Relaxed structures from a DFT study of these cases:
- MoCl5 adsorbed on a full inhibitor layer of (dimethylamino)trimethylsilane (bound by SiMe3(NMe2) → SiC3H9* + C2H6N*; 0.7 per nm²) on dried amorphous SiO2, with strained, exposed Si and 1.4 free OH per nm²
- the reaction MoCl5 → MoCl4* + Cl* at a full inhibitor layer of (dimethylamino)trimethylsilane (bound by SiMe3(NMe2) → SiC3H9* + C2H6N*; 0.7 per nm²) on dried amorphous SiO2, with strained, exposed Si and 1.4 free OH per nm²
- the reaction [C2H6N]* + MoCl5 → Cl* + [C2H6N]MoCl4 at a full inhibitor layer of (dimethylamino)trimethylsilane (bound by SiMe3(NMe2) → SiC3H9* + C2H6N*; 0.7 per nm²) on dried amorphous SiO2, with strained, exposed Si and 1.4 free OH per nm²

They can include metastable forms and reference structures, such as a clean host or a free molecule. Learned potentials proposed many of the starting structures, and made any amorphous part.

A slab (C5Cl5H23MoNO58Si30, net moment 1 μB), relaxed in r2SCAN+rVV10 with the first 34 atoms held:
123
Lattice="12.0481 0 0 -0.1842 12.0409 0 0 0 27.5" pbc="T T F"
H 6.495 8.504 6
H 1.397 2.37 6.221
H 5.891 4.253 6.189
H 11.44 11.547 6.235
O 0.269 11.591 6.618
O 0.771 2.226 6.933
O 8.161 3.645 7.092
H 10.633 4.226 7.212
Si 6.606 3.958 7.436
Si 6.571 8.685 7.449
Si 0.771 0.764 7.654
O 7.192 10.182 7.743
H 2.94 4.14 7.884
Si 9.444 3.98 8.027
O 5.941 2.668 8.148
O 7.549 7.546 8.092
O 5.076 8.57 8.086
O 2.237 0.405 8.21
O 6.488 5.182 8.481
O 9.145 0.083 8.704
O 11.695 0.874 8.784
O 9.067 5.368 8.81
O 3.884 10.753 8.875
O 9.703 2.679 8.951
Si 7.654 6.183 8.968
Si 7.948 10.878 9
Si 3.326 0.06 9.347
Si 10.2 1.178 9.301
Si 4.285 9.267 9.312
O 8.806 9.659 9.647
O 2.968 8.441 9.835
O 6.863 11.426 10.101
O 5.329 9.28 10.562
O 2.308 11.819 10.685
Si 3.093 4.312 9.33
O 3.157 5.902 9.502
Si 5.373 2.484 9.629
O 4.471 1.152 9.662
O 4.439 3.728 10.016
O 1.876 3.609 10.125
O 6.695 2.544 10.539
O 7.342 6.398 10.547
Si 2.865 7.034 10.587
O 10.44 1.153 10.893
O 1.386 6.759 11.195
Si 9.079 9.453 11.258
O 11.797 3.388 11.458
Si 1.361 3.358 11.638
O 10.538 10.035 11.585
O 9.126 3.248 11.692
O 4.059 7.134 11.688
Si 7.101 11.576 11.72
Si 7.718 2.435 11.752
Si 10.551 2.461 11.843
O 8.956 7.935 11.799
O 8.147 0.884 11.909
Si 7.66 6.97 12.027
Si 4.999 8.442 11.971
Si 1.936 0.302 12.1
O 7.988 10.297 12.117
O 1.937 1.935 12.191
O 0.235 11.856 12.266
O 6.4 7.873 12.546
O 1.78 4.61 12.607
Si 1.15 6.122 12.674
Si 11.316 10.706 12.823
O 5.887 11.762 12.795
O 4.206 9.402 13.009
O 6.941 2.853 13.081
O 7.953 5.822 13.135
O 11.67 6.029 13.216
O 2.613 11.593 13.235
O 10.844 2.001 13.362
O 0.128 9.516 13.489
O 1.835 7.263 13.626
O 10.265 11.454 13.84
Si 3.37 10.386 14.006
Si 10.243 0.929 14.395
Si 1.046 8.499 14.358
Si 5.854 11.876 14.453
Si 7.454 2.413 14.552
O 8.734 1.408 14.691
Si 8.232 5.455 14.714
Si 11.352 6.205 14.822
H 8.855 8.665 14.933
O 2.287 9.475 14.856
O 4.443 11.202 14.929
O 6.239 1.386 15.009
O 9.76 5.954 15.019
O 7.046 10.974 15.034
O 7.926 3.877 15.122
O -0.077 7.693 15.267
O 0.142 5.057 15.593
O 7.212 6.243 15.691
H 7.319 7.192 15.776
C 8.966 9.125 15.921
H 9.838 9.778 15.855
H 5.625 8.448 16.016
Cl 11.295 1.038 16.139
Si 7.455 10.108 16.376
H 0.303 5.213 16.534
H 9.204 8.338 16.641
C 6.009 9.033 16.857
H 5.182 9.655 17.206
H 8.643 11.989 17.449
H 6.265 8.336 17.659
C 7.845 11.306 17.754
Cl 9.36 3.82 17.971
H 6.968 11.904 18.013
Cl 1.138 3.13 18.49
Cl 11.682 5.989 18.646
H 8.17 10.775 18.653
H 10.688 12.001 19.022
H 0.381 0.817 19.085
Mo 11.173 3.738 19.297
C 11.49 0.655 19.601
H 8.815 1.183 19.654
N 10.769 1.899 19.791
C 9.471 1.652 20.398
H 11.681 0.195 20.577
H 9.006 2.574 20.737
H 9.575 0.968 21.246
Cl 11.012 4.441 21.436

A slab (C3ClH17O58Si30), relaxed in r2SCAN+rVV10 with the first 34 atoms held:
109
Lattice="12.0481 0 0 -0.1842 12.0409 0 0 0 27.5" pbc="T T F"
H 6.495 8.504 6
H 1.397 2.37 6.221
H 5.891 4.253 6.189
H 11.44 11.547 6.235
O 0.269 11.591 6.618
O 0.771 2.226 6.933
O 8.161 3.645 7.092
H 10.633 4.226 7.212
Si 6.606 3.958 7.436
Si 6.571 8.685 7.449
Si 0.771 0.764 7.654
O 7.192 10.182 7.743
H 2.94 4.14 7.884
Si 9.444 3.98 8.027
O 5.941 2.668 8.148
O 7.549 7.546 8.092
O 5.076 8.57 8.086
O 2.237 0.405 8.21
O 6.488 5.182 8.481
O 9.145 0.083 8.704
O 11.695 0.874 8.784
O 9.067 5.368 8.81
O 3.884 10.753 8.875
O 9.703 2.679 8.951
Si 7.654 6.183 8.968
Si 7.948 10.878 9
Si 3.326 0.06 9.347
Si 10.2 1.178 9.301
Si 4.285 9.267 9.312
O 8.806 9.659 9.647
O 2.968 8.441 9.835
O 6.863 11.426 10.101
O 5.329 9.28 10.562
O 2.308 11.819 10.685
Si 3.091 4.31 9.33
O 3.154 5.901 9.504
Si 5.374 2.484 9.63
O 4.472 1.152 9.663
O 4.435 3.726 10.016
O 1.872 3.615 10.131
O 6.695 2.551 10.539
O 7.339 6.397 10.546
Si 2.866 7.035 10.586
O 10.441 1.15 10.893
O 1.385 6.766 11.195
Si 9.078 9.452 11.258
O 11.79 3.387 11.461
Si 1.352 3.355 11.639
O 10.537 10.03 11.59
O 9.127 3.243 11.702
O 4.058 7.134 11.689
Si 7.099 11.576 11.721
Si 7.715 2.435 11.756
O 8.955 7.933 11.797
O 8.143 0.884 11.903
Si 10.548 2.452 11.851
Si 7.661 6.967 12.026
Si 5.001 8.441 11.971
Si 1.935 0.298 12.101
O 7.987 10.296 12.117
O 1.93 1.933 12.192
O 0.239 11.84 12.269
O 6.4 7.868 12.547
O 1.762 4.61 12.616
Si 1.141 6.127 12.668
Si 11.314 10.697 12.831
O 5.886 11.761 12.797
O 4.208 9.401 13.009
O 6.936 2.854 13.083
O 7.956 5.816 13.13
O 11.665 6.052 13.224
O 2.617 11.593 13.234
O 10.855 1.989 13.365
O 0.12 9.496 13.493
O 1.843 7.248 13.635
O 10.273 11.448 13.85
Si 3.377 10.389 14.006
Si 10.249 0.924 14.41
Si 1.055 8.495 14.36
Si 5.858 11.875 14.457
Si 7.456 2.408 14.553
O 8.731 1.4 14.668
Si 8.226 5.444 14.71
Si 11.34 6.208 14.834
H 8.841 8.663 14.907
O 2.293 9.471 14.851
O 4.444 11.203 14.93
O 6.238 1.386 15.01
O 9.755 5.943 15.018
O 7.046 10.972 15.037
O 7.934 3.869 15.125
O -0.043 7.671 15.289
O 0.006 5.044 15.704
O 7.199 6.234 15.676
H 7.26 7.191 15.72
H 5.587 8.453 15.944
C 8.948 9.105 15.903
H 9.821 9.759 15.858
H 0.896 5.184 16.029
Cl 11.267 1.044 16.161
Si 7.439 10.087 16.376
H 9.176 8.306 16.613
C 5.98 9.001 16.806
H 5.162 9.622 17.18
H 8.6 11.949 17.509
H 6.224 8.273 17.584
C 7.811 11.245 17.781
H 6.926 11.822 18.063
H 8.145 10.698 18.666
